Relaxed structures from a DFT study of these cases:
- an O vacancy with added N near the interface of amorphous HfO2 on amorphous InGa3Zn2O8
- an O vacancy near the interface of amorphous HfO2 on amorphous InGa3Zn2O8

They can include metastable forms and reference structures, such as a clean host or a free molecule. Learned potentials proposed many of the starting structures, and made any amorphous part.

A periodic cell (Ga30Hf40In10NO159Zn20, charge +3), relaxed in r2SCAN:
260
Lattice="11 0 0 0 11 0 0 0 25.96" pbc="T T T"
O 6.339 8.351 0.007
Ga 0.877 4.788 0.274
O 0.646 1.293 0.367
Ga 1.846 9.309 0.565
O 4.543 5.697 0.74
O 4.296 10.957 0.663
O 0.616 7.965 0.792
O 3.495 8.43 0.918
Zn 4.788 1.857 1.004
O 10.29 5.782 0.978
In 9.719 2.429 1.087
O 7.709 9.937 1.337
Zn 7.29 0.829 1.73
O 1.867 5.486 1.728
O 7.207 5.853 1.721
Zn 7.117 7.95 1.806
In 9.809 9.816 1.829
O 1.053 10.333 1.92
Ga 1.425 1.287 2.11
O 6.245 2.596 2.147
Zn 5.76 4.551 2.138
Ga 4.529 9.751 2.105
O 3.18 2.012 2.172
O 0.619 3.047 2.338
Ga 0.537 6.763 2.296
O 9.101 7.779 2.298
O 9.352 0.852 2.449
Ga 8.925 5.579 2.533
In 3.491 6.755 2.491
O 8.908 3.698 2.568
Zn 2.697 3.816 2.739
O 5.264 8.062 2.865
O 5.789 0.039 2.984
O 1.73 7.857 3.172
O 4.283 4.898 3.406
O 3.369 10.155 3.481
Zn 7.576 2.822 3.644
O 10.609 5.791 3.582
Zn 4.084 0.996 3.699
Ga 1.528 9.666 3.725
Ga 0.219 4.069 3.86
O 1.199 0.763 4.023
O 10.337 9.648 3.983
O 8.178 6.081 4.258
In 10.106 0.809 4.467
In 9.101 7.953 4.464
Ga 6.775 10.645 4.466
O 1.936 4.26 4.593
Ga 5.492 7.885 4.718
O 7.141 8.885 4.689
O 8.03 1.005 4.894
O 3.501 6.907 4.875
O 10.312 2.958 5.007
O 6.631 3.572 5.099
O 3.713 2.007 5.231
Ga 3.498 5.063 5.191
Ga 7.23 5.214 5.516
O 1.675 9.355 5.595
O 5.897 6.436 5.732
O 5.9 0.244 5.974
In 1.935 1.274 5.968
Ga 2.806 8.053 6.107
Zn 5.075 2.926 6.154
O 9.76 7.921 6.437
O 4.619 8.703 6.366
O 10.861 0.322 6.473
Zn 0.052 9.318 6.638
Ga 7.456 1.167 6.725
Ga 10.503 3.424 6.764
O 4.094 4.546 6.89
Ga 4.77 10.403 7.117
O 7.949 5.257 7.242
O 1.066 2.615 7.34
O 10.561 5.159 7.29
O 3.082 0.094 7.38
Zn 5.68 7.23 7.431
O 9.104 2.345 7.467
O 6.303 2.36 7.556
Ga 9.161 6.643 7.6
O 2.114 7.426 7.695
O 8.324 10.816 7.744
Ga 9.983 0.677 8.066
Zn 0.991 5.906 8.199
O 7.419 7.678 8.257
In 7.744 3.641 8.559
O 0.468 9.821 8.608
O 5.779 10.47 8.661
Ga 4.249 4.678 8.815
Ga 7.473 9.472 8.81
Ga 2.24 10.37 8.849
Zn 1.837 2.626 9.02
O 4.634 6.649 8.969
Zn 5.464 1.547 9.214
O 3.84 2.879 9.22
O 10.276 6.964 9.167
Ga 2.895 7.431 9.431
O 3.52 9.204 9.494
O 2.431 5.503 9.568
O 6.112 4.601 9.709
O 10.121 1.092 9.864
O 7.238 2.032 9.944
O 2.048 0.763 10.005
Ga 10.768 8.72 9.958
O 8.994 9.417 10.03
In 6.428 6.677 10.216
O 8.92 4.278 10.294
O 6.473 8.884 10.516
Ga 9.645 5.94 10.633
O 1.397 7.896 10.628
Ga 4.884 9.914 10.632
Ga 8.512 1.008 10.719
O 1.272 3.193 10.778
O 4.908 0.743 10.952
Zn 0.566 0.378 11.116
O 8.275 6.959 11.195
In 3.304 2.048 11.284
Zn 7.142 3.634 11.281
Ga 1.953 4.922 11.343
O 0.082 5.369 11.635
Ga 8.055 8.877 11.611
O 3.577 4.073 11.752
In 10.414 3.265 11.92
O 10.998 9.598 11.865
O 8.5 2.373 12.145
O 5.469 6.437 12.062
O 8.053 10.858 12.081
O 4.4 9.217 12.288
Ga 1.097 8.094 12.511
O 10.855 1.248 12.684
Ga 4.873 4.865 12.681
O 2.168 6.32 12.835
O 2.667 1.068 13.01
O 6.133 3.459 13.033
Zn 5.745 8.062 13.141
O 7.635 8.476 13.343
Zn 9.921 10.561 13.256
O 10.549 7.379 13.366
Hf 7.445 1.433 13.526
O 1.135 3.629 13.464
Zn 3.727 10.485 13.462
O 9.586 4.416 13.675
Hf 0.283 5.536 13.857
N 5.381 0.794 14.11
Hf 1.21 1.812 14.197
O 1.947 8.49 14.172
Zn 8.917 7.495 14.431
O 4.48 5.175 14.487
O 8.44 0.085 14.64
Hf 3.201 6.873 14.7
O 4.968 7.982 14.946
O 5.047 1.531 15.062
O 7.673 2.628 15.132
O 0.254 10.842 15.105
Hf 5.977 3.932 15.219
O 10.404 2.309 15.276
O 3.184 10.415 15.291
O 1.722 5.649 15.37
Hf 9.235 4.055 15.687
O 7.288 5.253 15.677
O 10.17 5.897 15.653
O 2.4 2.051 15.865
Hf 1.48 9.45 16.013
Hf 9.605 0.73 16.121
O 8.057 7.979 16.084
Hf 6.137 8.509 16.532
O 2.67 7.669 16.63
O -0.001 8.115 16.746
Hf 3.899 0.467 16.794
O 0.033 3.971 17.034
O 5.457 3.817 17.107
Hf 0.73 6.216 17.082
Hf 1.792 3.047 17.476
O 10.032 10.336 17.547
O 5.703 1.015 17.641
O 8.491 4.206 17.612
O 5.498 7.034 17.618
O 4.711 9.599 17.567
O 2.239 10.522 17.669
Hf 9.122 8.456 17.788
O 9.3 1.761 17.858
Hf 6.923 5.456 17.906
O 7.351 9.594 17.952
O 2.243 4.923 18.066
O 3.359 1.936 18.255
Hf 3.607 7.959 18.489
O 0.766 1.797 18.669
O 8.209 6.802 18.664
Hf 5.257 2.751 18.894
Hf 10.011 3.581 18.869
O 10.732 5.711 18.857
O 1.63 7.525 19.015
Hf 10.069 0.444 19.25
Hf 6.467 10.936 19.339
O 6.067 4.641 19.495
Hf 2.617 0.445 19.604
O 10.103 8.347 19.583
O 3.83 6.411 19.738
O 6.932 1.993 19.787
Hf 1.748 5.614 19.993
O 3.264 9.416 20.009
O 4.631 0.841 20.092
O 8.772 4.485 20.171
O 0.749 10.684 20.162
O 8.394 10.752 20.151
O 0.715 3.876 20.284
Hf 9.445 6.421 20.449
O 9.756 2.092 20.504
O 4.189 3.369 20.52
Hf 0.867 8.698 20.618
O 6.153 9.695 20.96
O 2.29 1.628 21.226
Hf 7.644 3.188 21.319
Hf 4.741 5.248 21.269
O 0.388 6.714 21.295
O 8.061 7.624 21.317
Hf 0.462 2.337 21.602
O 2.642 5.519 21.792
Hf 4.368 8.974 21.906
Hf 8.142 9.558 21.857
O 6.652 4.828 22.02
O 5.313 7.125 22.041
O 10.3 9.412 21.97
Hf 4.211 1.984 22.108
O 2.309 8.355 22.119
O 9.144 5.617 22.413
O 6.234 2.082 22.495
O 4.156 10.902 22.521
O 8.701 2.805 22.989
O 4.261 3.95 22.966
Hf 7.264 6.609 22.959
O 0.467 3.514 23.149
O 0.413 0.93 23.243
Hf 1.645 6.69 23.152
O 7.28 8.632 23.525
O 8.71 10.713 23.505
Hf 10.703 10.12 23.8
Hf 9.623 4.408 23.96
O 0.332 8.151 23.97
O 4.317 8.872 24.013
O 3.183 1.675 24.053
Hf 7.11 2.149 24.432
O 3.137 6.335 24.428
O 5.837 5.925 24.484
O 0.335 5.752 24.564
Hf 3.921 10.807 24.58
O 6.069 0.253 24.655
Hf 1.273 2.17 24.683
O 8.561 6.394 24.7
Hf 4.16 4.452 24.872
O 1.916 10.224 24.938
O 8.046 3.837 25.166
Hf 7.52 9.945 25.179
O 5.434 2.947 25.409
Hf 10.213 7.321 25.438
Hf 4.684 7.42 25.389
O 10.687 3.457 25.535
O 2.341 3.792 25.509
O 9.639 9.376 25.535
Zn 7.21 5.425 25.842
O 8.205 1.187 25.871

A periodic cell (Ga30Hf40In10NO159Zn20, charge +1), relaxed in r2SCAN:
260
Lattice="11 0 0 0 11 0 0 0 25.96" pbc="T T T"
Ga 0.883 4.827 0.225
O 0.65 1.31 0.35
Ga 1.845 9.322 0.545
O 4.542 5.716 0.714
O 4.297 10.976 0.662
O 0.627 7.966 0.776
O 3.496 8.438 0.901
Zn 4.783 1.875 1.001
O 10.281 5.804 0.962
In 9.74 2.432 1.085
O 7.685 9.948 1.338
Zn 7.285 0.845 1.724
O 1.854 5.487 1.705
O 7.2 5.857 1.71
Zn 7.101 7.956 1.807
In 9.786 9.826 1.833
O 1.04 10.335 1.912
Ga 1.412 1.28 2.106
O 6.237 2.605 2.145
Zn 5.746 4.559 2.108
Ga 4.518 9.761 2.096
O 3.167 2.012 2.172
Ga 0.525 6.762 2.28
O 9.081 7.781 2.307
O 0.602 3.027 2.357
O 9.345 0.859 2.466
Ga 8.913 5.584 2.528
In 3.483 6.76 2.458
O 8.902 3.703 2.557
Zn 2.665 3.821 2.714
O 5.247 8.066 2.86
O 5.771 0.049 2.985
O 1.718 7.854 3.158
O 4.262 4.903 3.378
O 3.348 10.152 3.469
Zn 7.574 2.831 3.643
O 10.6 5.785 3.567
Zn 4.057 0.993 3.706
Ga 1.506 9.662 3.721
Ga 0.19 4.058 3.87
O 1.18 0.749 4.036
O 10.313 9.642 3.979
O 8.172 6.06 4.268
In 10.088 0.796 4.494
In 9.08 7.946 4.476
Ga 6.753 10.642 4.466
O 1.917 4.265 4.566
Ga 5.461 7.882 4.716
O 7.118 8.879 4.677
O 8.011 0.987 4.917
O 3.48 6.904 4.866
O 10.259 2.956 5.01
O 6.599 3.567 5.083
O 3.681 1.983 5.247
Ga 3.479 5.059 5.168
Ga 7.211 5.197 5.527
O 1.632 9.338 5.586
O 5.889 6.435 5.722
O 5.865 0.226 5.969
In 1.907 1.244 5.998
Ga 2.77 8.041 6.105
Zn 5.053 2.912 6.154
O 9.732 7.906 6.447
O 4.585 8.689 6.353
O 10.824 0.316 6.517
Zn 0.03 9.303 6.679
Ga 7.428 1.12 6.755
Ga 10.446 3.404 6.777
O 4.079 4.542 6.855
Ga 4.746 10.379 7.125
O 1.046 2.643 7.303
O 7.907 5.219 7.262
O 10.506 5.151 7.268
O 3.042 0.037 7.388
Zn 5.647 7.212 7.429
O 9.069 2.32 7.508
O 6.274 2.33 7.555
Ga 9.093 6.638 7.616
O 2.041 7.446 7.686
O 8.297 10.759 7.754
Ga 9.924 0.635 8.133
Zn 0.912 5.907 8.208
O 7.384 7.656 8.248
In 7.683 3.612 8.614
O 0.41 9.813 8.641
O 5.769 10.434 8.64
Ga 4.195 4.668 8.793
O 4.551 6.645 8.926
Ga 7.429 9.436 8.857
Ga 2.2 10.358 8.887
Zn 1.745 2.656 9.019
Zn 5.418 1.53 9.195
O 3.756 2.883 9.179
O 10.195 6.923 9.188
Ga 2.829 7.419 9.43
O 2.344 5.496 9.538
O 3.471 9.192 9.549
O 6.023 4.596 9.66
O 9.971 1.024 9.94
O 1.959 0.796 9.965
O 7.183 2.014 9.977
Ga 10.722 8.703 10.004
O 8.94 9.333 10.098
In 6.315 6.645 10.227
O 8.826 4.209 10.394
O 6.392 8.836 10.518
O 1.344 7.878 10.617
O 1.095 3.197 10.741
Ga 9.536 5.907 10.654
Ga 4.828 9.903 10.71
O 4.794 0.736 10.851
Ga 8.378 0.959 10.87
Zn 0.506 0.435 11.12
O 8.147 6.893 11.219
In 3.252 2.06 11.253
Ga 1.805 4.9 11.312
Zn 7.094 3.502 11.39
O 10.986 5.404 11.637
O 3.442 4.097 11.694
Ga 7.96 8.81 11.678
O 0.047 9.621 11.875
In 10.241 3.223 11.988
O 5.224 6.567 12.001
O 7.769 10.718 12.082
O 8.326 2.185 12.345
O 4.396 9.36 12.414
Ga 1.129 8.108 12.537
Ga 4.676 4.983 12.636
O 10.813 1.254 12.707
O 2.105 6.352 12.81
O 5.941 3.614 12.913
O 2.593 1.098 12.963
Zn 5.66 8.088 13.198
O 1.052 3.688 13.395
O 10.524 7.46 13.397
O 7.576 8.358 13.419
Zn 10.214 10.472 13.422
O 9.488 4.462 13.631
Zn 3.792 10.68 13.618
Hf 7.334 0.973 13.762
Hf 0.226 5.582 13.822
Hf 1.218 1.888 14.179
O 1.992 8.561 14.176
N 5.321 0.919 14.375
O 4.411 5.219 14.465
Zn 8.868 7.432 14.534
Hf 3.191 6.932 14.715
O 8.719 10.836 14.677
Hf 5.899 3.782 14.984
O 4.925 8.022 14.998
O 7.669 2.522 15.084
O 10.402 2.353 15.25
O 0.391 10.949 15.16
O 1.67 5.694 15.318
O 6.047 10.872 15.265
O 3.198 10.554 15.515
Hf 9.169 3.999 15.618
O 7.168 5.126 15.587
O 10.103 5.886 15.607
O 2.448 2.223 15.746
Hf 1.571 9.514 16.119
Hf 9.697 0.758 16.15
O 7.913 7.781 16.25
Hf 4.436 0.929 16.384
Hf 6.115 8.911 16.45
O 4.949 3.057 16.529
O 2.665 7.67 16.632
O 10.947 8.104 16.702
O 0.119 3.993 17.015
Hf 0.709 6.219 17.019
Hf 1.908 3.07 17.445
O 8.604 4.43 17.525
Hf 7.088 5.891 17.552
O 5.5 7.359 17.595
O 10.189 10.396 17.561
O 6.013 1.129 17.702
O 4.818 9.851 17.74
Hf 9.188 8.54 17.786
O 9.343 1.828 17.865
O 7.508 9.771 17.868
O 2.165 10.081 17.938
O 2.286 4.975 18.034
O 3.457 1.823 18.13
Hf 3.647 8.148 18.438
O 0.88 1.749 18.574
O 6.026 4.691 18.634
Hf 5.356 2.825 18.717
O 8.298 6.936 18.738
Hf 10.036 3.655 18.801
O 10.777 5.783 18.848
O 1.667 7.595 19.06
Hf 6.531 0.013 19.33
Hf 10.157 0.492 19.27
Hf 2.733 0.401 19.455
O 10.147 8.471 19.586
O 3.853 6.501 19.742
O 6.985 2.13 19.821
Hf 1.779 5.7 19.92
O 4.718 0.905 20.09
O 8.797 4.538 20.114
O 3.359 9.454 20.12
O 0.772 3.912 20.205
O 8.451 10.831 20.178
O 0.817 10.815 20.272
O 4.422 3.497 20.424
Hf 9.484 6.46 20.434
O 9.848 2.157 20.483
Hf 0.927 8.787 20.595
O 6.218 9.728 20.98
O 2.421 1.712 21.107
Hf 7.721 3.251 21.318
Hf 4.641 5.359 21.292
O 0.394 6.787 21.298
O 8.13 7.666 21.346
Hf 0.59 2.365 21.517
O 6.628 4.923 21.777
O 2.604 5.539 21.774
Hf 4.426 9.048 21.901
Hf 8.18 9.608 21.853
Hf 4.292 2.019 21.989
O 10.327 9.467 21.986
O 5.326 7.182 22.077
O 2.323 8.411 22.156
O 9.109 5.566 22.385
O 6.285 2.161 22.518
O 4.241 10.97 22.53
O 4.249 3.979 22.922
Hf 7.266 6.632 22.914
O 8.731 2.798 23.015
O 0.493 3.514 23.113
Hf 1.636 6.754 23.119
O 0.467 0.947 23.203
O 7.291 8.653 23.52
O 8.721 10.746 23.53
Hf 10.723 10.168 23.796
Hf 9.645 4.406 23.938
O 3.192 1.718 24.035
O 0.328 8.189 23.981
O 4.323 8.928 24.032
Hf 7.137 2.171 24.432
O 5.844 5.919 24.444
O 3.147 6.353 24.39
O 0.334 5.782 24.539
Hf 1.287 2.189 24.649
Hf 3.936 10.868 24.569
O 6.093 0.281 24.68
O 8.564 6.43 24.664
Hf 4.162 4.454 24.832
O 1.927 10.26 24.936
O 8.049 3.878 25.145
Hf 7.523 9.944 25.171
Hf 4.684 7.436 25.348
O 5.438 2.97 25.408
Hf 10.204 7.347 25.425
O 10.7 3.478 25.527
O 2.345 3.82 25.491
O 9.638 9.397 25.555
Zn 7.217 5.469 25.817
O 8.231 1.224 25.896
O 6.356 8.329 25.956

A periodic cell (Ga30Hf40In10NO159Zn20, charge +1), relaxed in r2SCAN:
260
Lattice="11 0 0 0 11 0 0 0 25.96" pbc="T T T"
Ga 0.845 4.781 0.238
O 0.615 1.301 0.38
Ga 1.805 9.31 0.555
O 4.502 5.695 0.741
O 4.262 10.971 0.661
O 0.558 7.981 0.792
O 3.456 8.431 0.915
Zn 4.747 1.87 0.995
O 10.255 5.778 0.971
In 9.69 2.423 1.081
O 7.663 9.938 1.319
Zn 7.247 0.835 1.695
O 1.828 5.492 1.697
O 7.176 5.853 1.697
Zn 7.085 7.95 1.787
In 9.773 9.816 1.806
O 1.027 10.338 1.919
Ga 1.395 1.294 2.115
O 6.201 2.621 2.13
Zn 5.7 4.573 2.103
Ga 4.499 9.768 2.095
O 3.151 2.029 2.19
O 0.582 3.049 2.35
Ga 0.498 6.763 2.276
O 9.065 7.79 2.296
O 9.321 0.846 2.444
Ga 8.889 5.587 2.519
In 3.455 6.779 2.469
O 8.873 3.703 2.56
Zn 2.654 3.844 2.72
O 5.24 8.085 2.858
O 5.756 0.067 2.986
O 1.687 7.853 3.17
O 4.237 4.947 3.402
O 3.334 10.158 3.471
Zn 7.522 2.845 3.626
O 10.572 5.8 3.572
Zn 4.029 1.002 3.72
Ga 1.485 9.666 3.718
Ga 0.182 4.079 3.863
O 1.171 0.774 4.031
O 10.317 9.659 3.967
O 8.139 6.113 4.233
In 10.087 0.827 4.464
In 9.088 7.973 4.468
Ga 6.766 10.689 4.458
O 1.903 4.3 4.569
Ga 5.47 7.928 4.709
O 7.13 8.927 4.684
O 8.018 1.06 4.876
O 3.467 6.976 4.898
O 10.27 2.99 5.024
O 6.551 3.618 5.059
Ga 3.439 5.134 5.174
O 3.658 1.945 5.3
Ga 7.197 5.24 5.493
O 1.66 9.418 5.599
O 5.892 6.488 5.732
O 5.906 0.313 5.961
In 1.888 1.178 6.03
Zn 5.005 2.974 6.145
Ga 2.808 8.133 6.148
O 4.624 8.772 6.335
O 9.776 7.948 6.441
O 10.816 0.328 6.495
Ga 7.471 1.239 6.716
Zn 0.067 9.341 6.715
Ga 10.474 3.475 6.78
O 4.037 4.611 6.851
Ga 4.804 10.459 7.111
O 8.008 5.257 7.167
O 0.999 2.582 7.347
O 10.619 5.214 7.293
Zn 5.695 7.302 7.421
O 3.094 0.041 7.457
O 6.295 2.428 7.52
O 9.069 2.408 7.496
Ga 9.176 6.654 7.598
O 8.326 10.867 7.718
O 2.101 7.578 7.761
Ga 9.955 0.758 8.099
O 7.448 7.687 8.249
Zn 0.987 6.004 8.275
In 7.66 3.755 8.6
O 5.817 10.443 8.629
O 0.536 9.868 8.658
Ga 4.208 4.799 8.778
Ga 7.498 9.502 8.773
O 4.58 6.824 8.917
Zn 1.819 2.713 8.995
Ga 2.309 10.418 8.999
Zn 5.486 1.694 9.141
O 3.789 2.988 9.141
O 10.249 6.987 9.201
O 5.994 4.788 9.53
Ga 2.91 7.527 9.505
O 2.419 5.602 9.609
O 10.047 1.093 9.911
O 3.503 9.3 9.895
O 2.012 0.881 10.024
O 7.194 2.233 10.018
Ga 10.769 8.767 9.956
O 9.002 9.403 9.986
In 6.392 6.753 10.206
O 8.791 4.442 10.259
O 6.474 8.901 10.492
O 1.348 7.903 10.64
O 4.894 0.872 10.741
Ga 9.58 6.016 10.688
Ga 5.048 10.073 10.743
Ga 8.433 1.172 10.838
O 1.269 3.285 10.757
Zn 0.521 0.451 11.114
In 3.377 2.157 11.208
O 8.214 7.036 11.332
Ga 1.932 4.966 11.408
Zn 7.413 3.645 11.559
Ga 8.055 8.976 11.579
O 3.644 4.196 11.658
O 10.95 5.36 11.736
O 10.981 9.649 11.847
O 5.15 6.873 11.946
O 7.766 10.869 11.923
In 10.517 3.189 12.014
O 8.697 2.345 12.222
Ga 4.863 5.182 12.525
Ga 1.115 8.149 12.509
O 5.175 9.983 12.694
O 2.096 6.371 12.82
O 2.957 1.046 12.931
O 0.195 1.286 12.853
O 6.362 4.264 12.966
O 1.373 3.801 13.341
Zn 5.832 8.158 13.256
O 7.687 8.817 13.406
Zn 10.193 10.643 13.371
O 10.635 7.459 13.479
Zn 3.521 10.28 13.617
Hf 6.846 0.24 13.816
Hf 0.267 5.548 13.9
O 2.287 8.681 13.925
O 9.843 4.066 13.987
Hf 1.729 2.042 14.104
O 4.321 5.222 14.351
N 5.487 1.861 14.456
Zn 9.037 7.85 14.479
O 8.737 0.227 14.598
Hf 3.224 6.895 14.667
O 6.963 2.106 14.825
Hf 5.732 3.897 15.006
O 4.966 7.889 14.952
O 0.17 10.306 15.076
O 1.658 5.717 15.361
O 5.943 10.438 15.428
O 3.095 10.714 15.489
O 3.082 2.568 15.567
O 7.238 5.118 15.651
O 10.065 6.051 15.666
O 0.552 1.848 15.766
Hf 9.113 4.372 15.821
Hf 9.969 0.64 16.1
O 8.004 8.006 16.06
Hf 4.515 0.952 16.18
Hf 1.571 9.386 16.153
O 2.734 7.654 16.583
Hf 6.127 8.719 16.554
O 0.028 8.055 16.82
O 5.423 3.767 17.023
O 10.946 4.026 16.956
Hf 0.744 6.182 17.147
Hf 1.785 2.908 17.192
O 9.979 10.278 17.54
O 5.426 7.028 17.559
O 5.863 1.068 17.661
O 9.452 1.753 17.748
O 8.396 4.145 17.704
Hf 6.759 5.454 17.835
Hf 9.11 8.365 17.781
O 3.4 1.78 17.941
O 2.028 10.114 17.88
O 2.161 4.746 18.038
O 7.415 9.514 18.029
O 4.868 9.565 18.006
Hf 3.644 7.951 18.487
O 0.908 1.76 18.625
O 8.182 6.713 18.621
Hf 5.211 2.719 18.848
Hf 10.027 3.558 18.852
O 10.707 5.654 18.869
O 1.624 7.393 18.973
Hf 10.008 0.385 19.24
Hf 6.356 10.831 19.282
Hf 2.588 0.416 19.375
O 6.018 4.614 19.464
O 10.098 8.302 19.571
O 3.809 6.354 19.719
O 6.862 1.974 19.81
O 4.553 0.842 20.025
Hf 1.746 5.515 19.977
O 3.152 9.336 20.098
O 8.335 10.73 20.142
O 8.805 4.435 20.216
O 0.677 10.701 20.18
O 0.66 3.836 20.342
O 9.755 2.039 20.434
Hf 9.424 6.392 20.443
O 4.095 3.359 20.453
Hf 0.911 8.682 20.54
O 6.094 9.667 20.987
O 2.273 1.538 21.16
Hf 4.71 5.22 21.235
Hf 7.592 3.162 21.273
O 0.383 6.688 21.263
O 8.008 7.593 21.286
Hf 0.463 2.227 21.547
O 2.62 5.5 21.788
Hf 8.091 9.533 21.821
Hf 4.309 8.96 21.895
O 10.25 9.369 21.945
Hf 4.147 1.935 22.024
O 6.621 4.815 21.99
O 5.255 7.099 22.034
O 2.233 8.351 22.168
O 9.12 5.633 22.432
O 6.175 2.07 22.49
O 4.147 10.886 22.52
O 8.663 2.76 22.943
O 4.218 3.908 22.925
Hf 7.22 6.594 22.94
O 0.429 3.426 23.126
Hf 1.592 6.673 23.115
O 0.379 0.876 23.24
O 7.222 8.611 23.506
O 8.656 10.686 23.484
Hf 10.644 10.078 23.753
Hf 9.607 4.346 23.897
O 3.133 1.658 24.02
O 0.284 8.124 23.973
O 4.261 8.863 24.02
Hf 7.064 2.137 24.392
O 3.087 6.31 24.418
O 0.287 5.723 24.542
O 5.782 5.899 24.47
Hf 3.89 10.805 24.563
O 6.039 0.241 24.66
Hf 1.233 2.138 24.661
O 8.494 6.431 24.704
Hf 4.115 4.43 24.812
O 1.891 10.228 24.941
O 8 3.844 25.089
Hf 7.476 9.912 25.151
O 5.392 2.94 25.391
Hf 10.163 7.296 25.422
Hf 4.633 7.399 25.368
O 10.644 3.449 25.525
O 2.304 3.769 25.49
O 9.586 9.358 25.52
Zn 7.179 5.413 25.816
O 8.173 1.211 25.866
O 6.288 8.335 25.957
